Relaxed structures from a DFT study of the aqueous cleavage of the Si-O bond of Si(OH)2F-OSi(OH)3 (a cluster model of SiO2) by NH2O⁻; 3 further explicit waters

They can include metastable forms and fragments. Learned potentials proposed many of the starting structures.

The reactants' complex (1 F, 13 H, 1 N, 10 O and 2 Si atoms, charge -1, singlet), relaxed in B3LYP-D4 in a continuum of water:
27
pbc="F F F"
O 1.589 -0.403 -1.414
Si 0.823 0.964 -1.82
O -0.559 0.713 -2.665
O 1.85 1.768 -2.817
O 0.504 1.869 -0.496
Si -0.36 1.926 0.902
O 0.652 2.308 2.13
O -1.278 0.657 1.115
F -1.25 3.283 0.757
O 1.378 -1.432 0.913
N 0.042 -1.713 1.223
O -2.427 -0.321 -1
O 2.319 0.273 2.673
O -1.315 -2.821 -1.067
H 1.484 -0.804 -0.473
H -1.323 0.345 -2.151
H 1.513 2.551 -3.277
H 1.304 1.597 2.38
H -0.522 -0.813 1.285
H -0.395 -2.297 0.479
H -0.021 -2.221 2.115
H -2.064 0.081 -0.139
H -3.36 -0.072 -1.057
H 3.232 0.468 2.414
H 1.99 -0.406 1.999
H -1.967 -3.52 -0.91
H -1.837 -1.982 -1.098

The products' complex (1 F, 13 H, 1 N, 10 O and 2 Si atoms, charge -1, singlet), relaxed in B3LYP-D4 in a continuum of water:
27
pbc="F F F"
O 3.229 -0.524 0.688
Si 1.741 -0.658 0.021
O 1.731 -1.84 -1.107
O 1.342 0.785 -0.658
O 0.748 -1.005 1.274
Si -2.361 0.331 -0.263
O -1.609 -0.935 0.295
O -2.139 1.741 0.523
F -3.974 0.152 -0.253
O -2.161 0.551 -1.917
N -0.805 0.723 -2.355
O 0.744 0.768 3.375
O 0.301 2.532 1.27
O -0.785 -2.707 -1.492
H 3.974 -0.266 0.127
H 0.841 -2.238 -1.317
H 0.547 0.781 -1.278
H -0.236 -0.977 0.985
H -1.231 2.021 0.829
H -0.641 -0.04 -3.02
H -0.817 1.583 -2.913
H 0.798 0.056 2.693
H 1.623 0.793 3.782
H 0.784 2.026 0.579
H 0.489 2.034 2.099
H -0.946 -3.6 -1.154
H -1.188 -2.087 -0.812

An intermediate (1 F, 13 H, 1 N, 10 O and 2 Si atoms, charge -1, singlet), relaxed in B3LYP-D4 in a continuum of water:
27
pbc="F F F"
O 0.02 0.718 -2.075
Si -1.275 -0.24 -1.765
O -2.535 0.618 -1.181
O -1.889 -0.889 -3.143
O -0.812 -1.413 -0.744
Si -0.017 -1.72 0.689
O -0.473 -0.831 2.051
O 1.192 -2.883 0.602
F -1.173 -2.94 1.112
O 1.224 -0.456 0.481
N 1.964 -0.445 -0.74
O 1.874 1.824 1.69
O 0.137 2.919 -0.205
O -1.814 1.545 1.266
H 1.429 1.917 2.545
H -2.4 0.978 -0.265
H -1.277 -1.329 -3.75
H 1.6 0.93 1.351
H 0.859 -3.79 0.663
H 2.304 -1.4 -0.902
H 2.799 0.113 -0.537
H 0.883 0.297 -1.712
H -1.143 -1.287 2.581
H 0.838 2.629 0.423
H 0.13 2.231 -0.904
H -1.133 2.126 0.854
H -1.312 0.776 1.616

A reactant or product on its own (1 F, 4 H, 1 N, 3 O and 1 Si atoms, singlet), relaxed in B3LYP-D4 in a continuum of water:
10
pbc="F F F"
N -1.338 0.561 1.017
O -0.022 0.911 0.507
Si 0.688 -0.389 -0.205
O 2.113 0.056 -0.821
O -0.235 -1.1 -1.331
F 1.05 -1.456 0.937
H -1.96 1.259 0.596
H -1.288 0.794 2.014
H 2.158 0.655 -1.582
H -1.166 -1.292 -1.132
